Relaxed structures from a DFT study of Ru(CF3C(O)CC(CF3)O) adsorbed on Ru(0001)

They can include metastable forms and reference structures, such as a clean host or a free molecule. Learned potentials proposed many of the starting structures, and made any amorphous part.

A slab (C5F6O2Ru101), relaxed in rev-vdW-DF2 with the first 50 atoms held:
114
Lattice="13.5531 0 0 -6.7765 11.7373 0 0 0 25" pbc="T T F"
Ru 0 1.565 6
Ru 2.711 1.565 6
Ru 5.421 1.565 6
Ru 8.132 1.565 6
Ru 10.842 1.565 6
Ru -1.355 3.912 6
Ru 1.355 3.912 6
Ru 4.066 3.912 6
Ru 6.777 3.912 6
Ru 9.487 3.912 6
Ru -2.711 6.26 6
Ru 0 6.26 6
Ru 2.711 6.26 6
Ru 5.421 6.26 6
Ru 8.132 6.26 6
Ru -4.066 8.607 6
Ru -1.355 8.607 6
Ru 1.355 8.607 6
Ru 4.066 8.607 6
Ru 6.776 8.607 6
Ru -5.421 10.955 6
Ru -2.711 10.955 6
Ru 0 10.955 6
Ru 2.711 10.955 6
Ru 5.421 10.955 6
Ru 1.355 0.782 8.138
Ru 4.066 0.782 8.138
Ru 6.777 0.782 8.138
Ru 9.487 0.782 8.138
Ru 12.198 0.782 8.138
Ru 0 3.13 8.138
Ru 2.711 3.13 8.138
Ru 5.421 3.13 8.138
Ru 8.132 3.13 8.138
Ru 10.843 3.13 8.138
Ru -1.355 5.477 8.138
Ru 1.355 5.477 8.138
Ru 4.066 5.477 8.138
Ru 6.777 5.477 8.138
Ru 9.487 5.477 8.138
Ru -2.711 7.825 8.138
Ru 0 7.825 8.138
Ru 2.711 7.825 8.138
Ru 5.421 7.825 8.138
Ru 8.132 7.825 8.138
Ru -4.066 10.172 8.138
Ru -1.355 10.172 8.138
Ru 1.355 10.172 8.138
Ru 4.066 10.172 8.138
Ru 6.777 10.172 8.138
Ru -0.011 10.972 10.249
Ru -0.001 1.576 10.283
Ru 2.711 1.568 10.279
Ru 5.417 1.572 10.278
Ru 8.148 1.553 10.308
Ru 10.822 1.56 10.277
Ru -1.358 3.918 10.269
Ru 1.365 3.922 10.272
Ru 4.068 3.911 10.284
Ru 6.766 3.914 10.279
Ru 9.475 3.922 10.25
Ru -2.707 6.259 10.279
Ru -0.001 6.255 10.273
Ru 2.71 6.267 10.281
Ru 5.429 6.252 10.272
Ru 8.131 6.265 10.273
Ru -4.066 8.608 10.276
Ru -1.359 8.611 10.266
Ru 1.355 8.613 10.278
Ru 4.064 8.601 10.266
Ru 6.783 8.608 10.269
Ru 2.712 10.943 10.268
Ru -5.415 10.954 10.278
Ru -2.715 10.953 10.269
Ru 5.431 10.965 10.25
Ru 1.389 0.748 12.333
Ru 4.07 0.779 12.341
Ru 6.742 0.781 12.337
Ru 2.74 3.141 12.334
Ru 5.41 3.131 12.342
Ru 8.114 3.148 12.335
Ru -1.369 5.489 12.34
Ru 1.369 5.508 12.333
Ru 4.073 5.491 12.336
Ru 6.781 5.483 12.337
Ru 9.5 5.49 12.326
Ru -2.709 7.82 12.335
Ru -0.012 7.82 12.34
Ru 5.438 7.817 12.335
Ru 8.135 7.823 12.341
Ru -4.058 10.169 12.346
Ru -1.356 10.171 12.336
Ru 6.793 10.157 12.335
Ru 12.237 0.796 12.408
Ru 0.014 3.136 12.364
Ru 10.845 3.165 12.378
Ru 2.702 7.829 12.384
Ru 1.21 10.104 12.388
Ru 4.221 10.077 12.376
Ru 9.461 0.823 12.507
C 11.129 1.937 14.028
Ru 2.761 10.436 14.125
O -0.161 2.726 14.311
C 12.506 1.717 14.447
C 9.892 1.327 14.569
F 8.585 3.398 14.739
O 9.969 0.15 15.285
C 8.93 2.212 15.371
F 5.824 11.232 15.445
C 12.932 0.798 15.613
F 7.769 1.576 15.624
F 0.724 0.833 15.761
F 9.472 2.574 16.548
F 12.38 1.214 16.777

A slab (C5F6O2Ru101), relaxed in rev-vdW-DF2 with the first 50 atoms held:
114
Lattice="13.5531 0 0 -6.7765 11.7373 0 0 0 25" pbc="T T F"
Ru 0 1.565 6
Ru 2.711 1.565 6
Ru 5.421 1.565 6
Ru 8.132 1.565 6
Ru 10.842 1.565 6
Ru -1.355 3.912 6
Ru 1.355 3.912 6
Ru 4.066 3.912 6
Ru 6.777 3.912 6
Ru 9.487 3.912 6
Ru -2.711 6.26 6
Ru 0 6.26 6
Ru 2.711 6.26 6
Ru 5.421 6.26 6
Ru 8.132 6.26 6
Ru -4.066 8.607 6
Ru -1.355 8.607 6
Ru 1.355 8.607 6
Ru 4.066 8.607 6
Ru 6.776 8.607 6
Ru -5.421 10.955 6
Ru -2.711 10.955 6
Ru 0 10.955 6
Ru 2.711 10.955 6
Ru 5.421 10.955 6
Ru 1.355 0.782 8.138
Ru 4.066 0.782 8.138
Ru 6.777 0.782 8.138
Ru 9.487 0.782 8.138
Ru 12.198 0.782 8.138
Ru 0 3.13 8.138
Ru 2.711 3.13 8.138
Ru 5.421 3.13 8.138
Ru 8.132 3.13 8.138
Ru 10.843 3.13 8.138
Ru -1.355 5.477 8.138
Ru 1.355 5.477 8.138
Ru 4.066 5.477 8.138
Ru 6.777 5.477 8.138
Ru 9.487 5.477 8.138
Ru -2.711 7.825 8.138
Ru 0 7.825 8.138
Ru 2.711 7.825 8.138
Ru 5.421 7.825 8.138
Ru 8.132 7.825 8.138
Ru -4.066 10.172 8.138
Ru -1.355 10.172 8.138
Ru 1.355 10.172 8.138
Ru 4.066 10.172 8.138
Ru 6.777 10.172 8.138
Ru 1.374 3.916 10.25
Ru 5.423 10.941 10.25
Ru -2.698 10.959 10.249
Ru -0.013 1.569 10.268
Ru 2.691 1.553 10.306
Ru 5.426 1.574 10.28
Ru 8.121 1.562 10.273
Ru 10.837 1.571 10.267
Ru -1.351 3.911 10.279
Ru 4.073 3.912 10.279
Ru 6.772 3.91 10.284
Ru 9.491 3.911 10.281
Ru 8.133 6.245 10.273
Ru -2.716 6.263 10.272
Ru 0.004 6.262 10.266
Ru 2.709 6.262 10.271
Ru 5.421 6.257 10.28
Ru -4.059 8.608 10.271
Ru -1.358 8.605 10.279
Ru 1.357 8.606 10.277
Ru 4.062 8.604 10.28
Ru 6.787 8.603 10.283
Ru 2.707 10.949 10.269
Ru -5.416 10.974 10.277
Ru 0.004 10.952 10.273
Ru 4.09 0.786 12.337
Ru 6.78 0.774 12.334
Ru 9.472 0.776 12.335
Ru 5.428 3.138 12.342
Ru 8.144 3.118 12.337
Ru 2.725 3.158 12.337
Ru 6.772 5.445 12.334
Ru -1.354 5.491 12.341
Ru 1.356 5.477 12.336
Ru 4.06 5.474 12.34
Ru 9.509 5.452 12.332
Ru -2.692 7.829 12.34
Ru -0.003 7.827 12.337
Ru 2.704 7.818 12.345
Ru 5.378 7.815 12.334
Ru -1.352 10.153 12.326
Ru 1.353 10.172 12.341
Ru 4.046 10.165 12.334
Ru 12.043 0.704 12.373
Ru 10.848 3.133 12.385
Ru 0.01 3.286 12.387
Ru 8.133 7.809 12.364
Ru 6.769 10.13 12.411
Ru -4.031 10.15 12.381
Ru 1.406 0.78 12.509
C -5.24 10.518 14.026
Ru -0.465 1.776 14.129
O 7.867 8.163 14.31
C 7.432 9.435 14.444
C 1.631 0.154 14.572
F 4.079 0.262 14.732
O 0.574 0.675 15.291
C 2.879 0.539 15.374
F 5.461 10.466 15.441
F 2.904 1.858 15.646
C 6.422 9.526 15.608
F 5.778 8.344 15.755
F -3.844 11.608 16.541
F 7.058 9.793 16.774

A slab (C5F6O2Ru101), relaxed in rev-vdW-DF2 with the first 50 atoms held:
114
Lattice="13.5531 0 0 -6.7765 11.7373 0 0 0 25" pbc="T T F"
Ru 0 1.565 6
Ru 2.711 1.565 6
Ru 5.421 1.565 6
Ru 8.132 1.565 6
Ru 10.842 1.565 6
Ru -1.355 3.912 6
Ru 1.355 3.912 6
Ru 4.066 3.912 6
Ru 6.777 3.912 6
Ru 9.487 3.912 6
Ru -2.711 6.26 6
Ru 0 6.26 6
Ru 2.711 6.26 6
Ru 5.421 6.26 6
Ru 8.132 6.26 6
Ru -4.066 8.607 6
Ru -1.355 8.607 6
Ru 1.355 8.607 6
Ru 4.066 8.607 6
Ru 6.776 8.607 6
Ru -5.421 10.955 6
Ru -2.711 10.955 6
Ru 0 10.955 6
Ru 2.711 10.955 6
Ru 5.421 10.955 6
Ru 1.355 0.782 8.138
Ru 4.066 0.782 8.138
Ru 6.777 0.782 8.138
Ru 9.487 0.782 8.138
Ru 12.198 0.782 8.138
Ru 0 3.13 8.138
Ru 2.711 3.13 8.138
Ru 5.421 3.13 8.138
Ru 8.132 3.13 8.138
Ru 10.843 3.13 8.138
Ru -1.355 5.477 8.138
Ru 1.355 5.477 8.138
Ru 4.066 5.477 8.138
Ru 6.777 5.477 8.138
Ru 9.487 5.477 8.138
Ru -2.711 7.825 8.138
Ru 0 7.825 8.138
Ru 2.711 7.825 8.138
Ru 5.421 7.825 8.138
Ru 8.132 7.825 8.138
Ru -4.066 10.172 8.138
Ru -1.355 10.172 8.138
Ru 1.355 10.172 8.138
Ru 4.066 10.172 8.138
Ru 6.777 10.172 8.138
Ru -0.008 1.579 10.253
Ru 2.712 1.562 10.284
Ru 5.421 1.563 10.252
Ru 8.14 1.561 10.265
Ru 10.838 1.562 10.266
Ru -1.358 3.919 10.273
Ru 1.381 3.899 10.305
Ru 4.061 3.908 10.284
Ru 6.774 3.924 10.261
Ru 9.491 3.919 10.273
Ru -2.712 6.261 10.279
Ru -0.015 6.265 10.271
Ru 2.699 6.264 10.256
Ru 5.417 6.273 10.264
Ru 8.128 6.264 10.279
Ru -4.071 8.609 10.281
Ru -1.354 8.604 10.273
Ru 1.355 8.612 10.271
Ru 4.067 8.6 10.276
Ru 6.775 8.603 10.279
Ru -5.42 10.963 10.279
Ru -2.713 10.957 10.272
Ru 0.007 10.955 10.264
Ru 2.709 10.956 10.274
Ru 5.418 10.957 10.265
Ru 6.792 0.769 12.327
Ru 9.493 0.776 12.343
Ru 12.193 0.778 12.333
Ru -0.043 3.129 12.335
Ru 5.529 3.112 12.344
Ru 8.173 3.099 12.313
Ru 10.845 3.123 12.334
Ru -1.391 5.486 12.33
Ru 1.314 5.513 12.323
Ru 9.502 5.48 12.334
Ru -2.711 7.838 12.337
Ru -0.006 7.838 12.329
Ru 2.715 7.849 12.331
Ru 5.413 7.848 12.345
Ru 8.132 7.834 12.337
Ru -1.338 10.169 12.336
Ru 1.357 10.169 12.341
Ru 4.066 10.167 12.331
Ru 6.762 10.168 12.34
Ru 1.211 0.705 12.401
Ru 4.215 0.696 12.401
Ru 6.765 5.444 12.37
Ru -4.071 10.176 12.382
Ru 4.006 5.561 12.471
Ru 2.695 3.144 12.584
C 3.627 4.302 14.061
O 6.083 4.328 14.076
Ru 2.729 1.031 14.163
C 4.874 4.9 14.397
C 2.533 3.627 14.709
F 1.108 5.562 14.794
F 0.185 3.607 15.199
C 1.338 4.317 15.341
O 2.827 2.496 15.426
F 5.922 6.754 15.475
C 4.972 5.797 15.625
F 3.797 6.415 15.885
F 1.525 4.51 16.654
F 5.304 5.069 16.718

A slab (C5F6O2Ru101), relaxed in rev-vdW-DF2 with the first 50 atoms held:
114
Lattice="13.5531 0 0 -6.7765 11.7373 0 0 0 25" pbc="T T F"
Ru 0 1.565 6
Ru 2.711 1.565 6
Ru 5.421 1.565 6
Ru 8.132 1.565 6
Ru 10.842 1.565 6
Ru -1.355 3.912 6
Ru 1.355 3.912 6
Ru 4.066 3.912 6
Ru 6.777 3.912 6
Ru 9.487 3.912 6
Ru -2.711 6.26 6
Ru 0 6.26 6
Ru 2.711 6.26 6
Ru 5.421 6.26 6
Ru 8.132 6.26 6
Ru -4.066 8.607 6
Ru -1.355 8.607 6
Ru 1.355 8.607 6
Ru 4.066 8.607 6
Ru 6.776 8.607 6
Ru -5.421 10.955 6
Ru -2.711 10.955 6
Ru 0 10.955 6
Ru 2.711 10.955 6
Ru 5.421 10.955 6
Ru 1.355 0.782 8.138
Ru 4.066 0.782 8.138
Ru 6.777 0.782 8.138
Ru 9.487 0.782 8.138
Ru 12.198 0.782 8.138
Ru 0 3.13 8.138
Ru 2.711 3.13 8.138
Ru 5.421 3.13 8.138
Ru 8.132 3.13 8.138
Ru 10.843 3.13 8.138
Ru -1.355 5.477 8.138
Ru 1.355 5.477 8.138
Ru 4.066 5.477 8.138
Ru 6.777 5.477 8.138
Ru 9.487 5.477 8.138
Ru -2.711 7.825 8.138
Ru 0 7.825 8.138
Ru 2.711 7.825 8.138
Ru 5.421 7.825 8.138
Ru 8.132 7.825 8.138
Ru -4.066 10.172 8.138
Ru -1.355 10.172 8.138
Ru 1.355 10.172 8.138
Ru 4.066 10.172 8.138
Ru 6.777 10.172 8.138
Ru 2.728 1.566 10.245
Ru -0.025 1.572 10.254
Ru 5.42 1.558 10.279
Ru 8.137 1.567 10.288
Ru 10.836 1.559 10.283
Ru -1.357 3.92 10.271
Ru 1.36 3.916 10.267
Ru 4.069 3.917 10.272
Ru 6.775 3.911 10.28
Ru 9.483 3.909 10.285
Ru -2.716 6.248 10.266
Ru -0.003 6.259 10.271
Ru 2.714 6.258 10.276
Ru 5.418 6.258 10.272
Ru 8.132 6.251 10.273
Ru -4.068 8.62 10.293
Ru -1.349 8.611 10.26
Ru 1.357 8.611 10.28
Ru 4.069 8.605 10.27
Ru 6.787 8.604 10.262
Ru -5.429 10.957 10.275
Ru -2.715 10.955 10.291
Ru 0.014 10.96 10.255
Ru 2.71 10.954 10.275
Ru 5.437 10.95 10.285
Ru 6.786 0.78 12.348
Ru 9.498 0.772 12.341
Ru 1.332 0.965 12.345
Ru -0.001 3.146 12.332
Ru 2.722 3.138 12.332
Ru 5.409 3.144 12.336
Ru 8.135 3.13 12.343
Ru 10.851 3.123 12.336
Ru 9.477 5.45 12.331
Ru -1.343 5.458 12.331
Ru 1.353 5.478 12.338
Ru 4.067 5.484 12.343
Ru 6.77 5.475 12.34
Ru -2.701 7.799 12.346
Ru 0.033 7.818 12.327
Ru 2.711 7.823 12.338
Ru 5.429 7.833 12.34
Ru 8.097 7.791 12.334
Ru 1.359 10.157 12.339
Ru 4.061 10.161 12.345
Ru 4.071 0.786 12.418
Ru 12.195 0.77 12.371
Ru -1.355 10.139 12.373
Ru 6.684 10.107 12.43
Ru -4.007 10.125 12.476
C -2.497 10.267 14.111
Ru -5.623 11.312 14.147
O -2.71 7.905 14.4
C -2.769 11.669 14.531
C -2.87 9.098 14.845
F 6.333 0.546 14.853
O 2.77 0.082 15.112
C 5.05 0.702 15.359
F 4.793 2.031 15.378
F -4.907 9.159 16.095
C -3.545 9.06 16.245
F 5.132 0.306 16.641
F -3.305 7.882 16.844
F -3.153 10.03 17.077
